Relaxed structures from a DFT study of CH2N adsorbed on Si-terminated TiSi(210) (axes b < c < a)

They can include metastable forms and reference structures, such as a clean host or a free molecule. Learned potentials proposed many of the starting structures, and made any amorphous part.

A slab (CH2NSi32Ti32), relaxed in rev-vdW-DF2 with the first 36 atoms held:
68
Lattice="10.9641 0 0 -4.5495 8.8918 0 0 0 25" pbc="T T F"
Si -0.157 1.901 6
Si 4.657 3.206 6
Si -2.432 6.347 6
Si 2.382 7.652 6
Ti 2.087 3.151 6.142
Ti 6.984 4.295 6.142
Ti -0.188 7.597 6.142
Ti 4.709 8.741 6.142
Ti 1.447 0.019 6.636
Ti 6.344 1.162 6.636
Ti -0.828 4.465 6.636
Ti 4.069 5.608 6.636
Si 3.774 1.107 6.778
Si 8.588 2.413 6.778
Si 1.499 5.553 6.778
Si 6.313 6.859 6.778
Si 8.401 0.67 8.426
Si 2.251 1.975 8.426
Si 6.126 5.116 8.426
Si -0.024 6.421 8.426
Ti -0.319 1.92 8.568
Ti 4.578 3.064 8.568
Ti -2.594 6.366 8.568
Ti 2.303 7.51 8.568
Ti 7.73 3.234 9.062
Ti 1.663 4.377 9.062
Ti 5.455 7.68 9.062
Ti -0.612 8.823 9.062
Si 6.182 1.181 9.204
Si -0.907 4.322 9.204
Si 3.907 5.627 9.204
Si -3.182 8.768 9.204
Si -0.155 0.744 10.852
Si 3.72 3.885 10.852
Si -2.43 5.19 10.852
Si 1.445 8.331 10.852
Ti 8.232 0.694 11.035
Ti 2.172 1.825 11.044
Ti 5.959 5.152 11.017
Ti -0.097 6.264 11.03
Ti 5.324 1.994 11.5
Ti -0.742 3.131 11.504
Ti 3.046 6.446 11.51
Ti -3.027 7.586 11.511
Si 7.63 3.132 11.604
Si 1.517 4.346 11.627
Si -0.758 8.795 11.622
Si 5.348 7.577 11.65
Ti -0.251 0.668 13.35
Ti 3.567 3.916 13.358
Si 6.139 3.859 13.384
Ti -2.566 5.12 13.435
Ti 1.33 8.359 13.352
Si 1.289 2.736 13.538
Si -0.941 7.191 13.466
Si 3.896 8.357 13.528
Ti 2.971 0.868 13.768
Ti 7.873 1.904 13.751
Ti 0.664 5.285 13.767
Ti 5.623 6.344 13.863
Si 5.257 1.826 14.192
Si -0.957 3.215 14.191
Si 2.958 6.276 14.204
Si -3.172 7.811 14.212
N 7.502 6.188 14.941
C 6.493 6.014 15.88
H 6.375 5.01 16.298
H 6.269 6.848 16.558

A slab (CH2NSi32Ti32), relaxed in rev-vdW-DF2 with the first 36 atoms held:
68
Lattice="10.9641 0 0 -4.5495 8.8918 0 0 0 25" pbc="T T F"
Si -0.157 1.901 6
Si 4.657 3.206 6
Si -2.432 6.347 6
Si 2.382 7.652 6
Ti 2.087 3.151 6.142
Ti 6.984 4.295 6.142
Ti -0.188 7.597 6.142
Ti 4.709 8.741 6.142
Ti 1.447 0.019 6.636
Ti 6.344 1.162 6.636
Ti -0.828 4.465 6.636
Ti 4.069 5.608 6.636
Si 3.774 1.107 6.778
Si 8.588 2.413 6.778
Si 1.499 5.553 6.778
Si 6.313 6.859 6.778
Si 8.401 0.67 8.426
Si 2.251 1.975 8.426
Si 6.126 5.116 8.426
Si -0.024 6.421 8.426
Ti -0.319 1.92 8.568
Ti 4.578 3.064 8.568
Ti -2.594 6.366 8.568
Ti 2.303 7.51 8.568
Ti 7.73 3.234 9.062
Ti 1.663 4.377 9.062
Ti 5.455 7.68 9.062
Ti -0.612 8.823 9.062
Si 6.182 1.181 9.204
Si -0.907 4.322 9.204
Si 3.907 5.627 9.204
Si -3.182 8.768 9.204
Si -0.155 0.744 10.852
Si 3.72 3.885 10.852
Si -2.43 5.19 10.852
Si 1.445 8.331 10.852
Ti 8.231 0.693 11.034
Ti 2.175 1.824 11.039
Ti 5.956 5.152 11.025
Ti -0.095 6.261 11.028
Ti 5.321 1.993 11.508
Ti -0.748 3.134 11.505
Ti 3.039 6.442 11.509
Ti -3.032 7.588 11.519
Si 7.627 3.134 11.61
Si 1.515 4.343 11.628
Si 5.339 7.582 11.639
Si -0.759 8.792 11.625
Ti -0.251 0.667 13.339
Ti 3.572 3.911 13.352
Si 6.132 3.861 13.409
Ti -2.548 5.108 13.428
Ti 1.337 8.363 13.35
Si 1.292 2.73 13.524
Si -0.936 7.191 13.464
Si 3.905 8.351 13.528
Ti 2.976 0.868 13.775
Ti 7.868 1.9 13.754
Ti 0.666 5.282 13.774
Ti 5.658 6.332 13.825
Si 5.259 1.821 14.201
Si -0.948 3.193 14.173
Si 2.97 6.268 14.196
Si -3.168 7.823 14.21
N 7.325 6.26 14.97
C 8.125 5.477 15.752
H 7.667 4.612 16.241
H -1.977 5.929 16.251

A slab (CH2NSi32Ti32), relaxed in rev-vdW-DF2 with the first 36 atoms held:
68
Lattice="10.9641 0 0 -4.5495 8.8918 0 0 0 25" pbc="T T F"
Si -0.157 1.901 6
Si 4.657 3.206 6
Si -2.432 6.347 6
Si 2.382 7.652 6
Ti 2.087 3.151 6.142
Ti 6.984 4.295 6.142
Ti -0.188 7.597 6.142
Ti 4.709 8.741 6.142
Ti 1.447 0.019 6.636
Ti 6.344 1.162 6.636
Ti -0.828 4.465 6.636
Ti 4.069 5.608 6.636
Si 3.774 1.107 6.778
Si 8.588 2.413 6.778
Si 1.499 5.553 6.778
Si 6.313 6.859 6.778
Si 8.401 0.67 8.426
Si 2.251 1.975 8.426
Si 6.126 5.116 8.426
Si -0.024 6.421 8.426
Ti -0.319 1.92 8.568
Ti 4.578 3.064 8.568
Ti -2.594 6.366 8.568
Ti 2.303 7.51 8.568
Ti 7.73 3.234 9.062
Ti 1.663 4.377 9.062
Ti 5.455 7.68 9.062
Ti -0.612 8.823 9.062
Si 6.182 1.181 9.204
Si -0.907 4.322 9.204
Si 3.907 5.627 9.204
Si -3.182 8.768 9.204
Si -0.155 0.744 10.852
Si 3.72 3.885 10.852
Si -2.43 5.19 10.852
Si 1.445 8.331 10.852
Ti 8.231 0.69 11.04
Ti 2.176 1.819 11.032
Ti 5.95 5.138 11.03
Ti -0.097 6.269 11.045
Ti 5.323 1.999 11.493
Ti -0.743 3.142 11.508
Ti 3.048 6.444 11.505
Ti -3.019 7.591 11.505
Si 7.638 3.123 11.605
Si 1.521 4.344 11.621
Si 5.358 7.575 11.642
Si -0.758 8.796 11.617
Ti -2.456 5.073 13.349
Ti -0.193 0.637 13.354
Si 6.224 3.891 13.408
Ti 3.627 4.007 13.425
Ti 1.299 8.435 13.367
Si 1.322 2.738 13.517
Si -0.966 7.197 13.531
Si 3.917 8.411 13.478
Ti 0.583 5.247 13.739
Ti 2.949 0.834 13.759
Ti 7.861 1.918 13.779
Ti 5.583 6.336 13.859
Si 2.78 6.424 14.147
Si 5.235 1.879 14.193
Si -0.936 3.162 14.193
Si -3.201 7.63 14.185
N 3.965 5.349 14.946
C 4.881 5.702 15.91
H 5.463 4.894 16.364
H 4.67 6.574 16.541
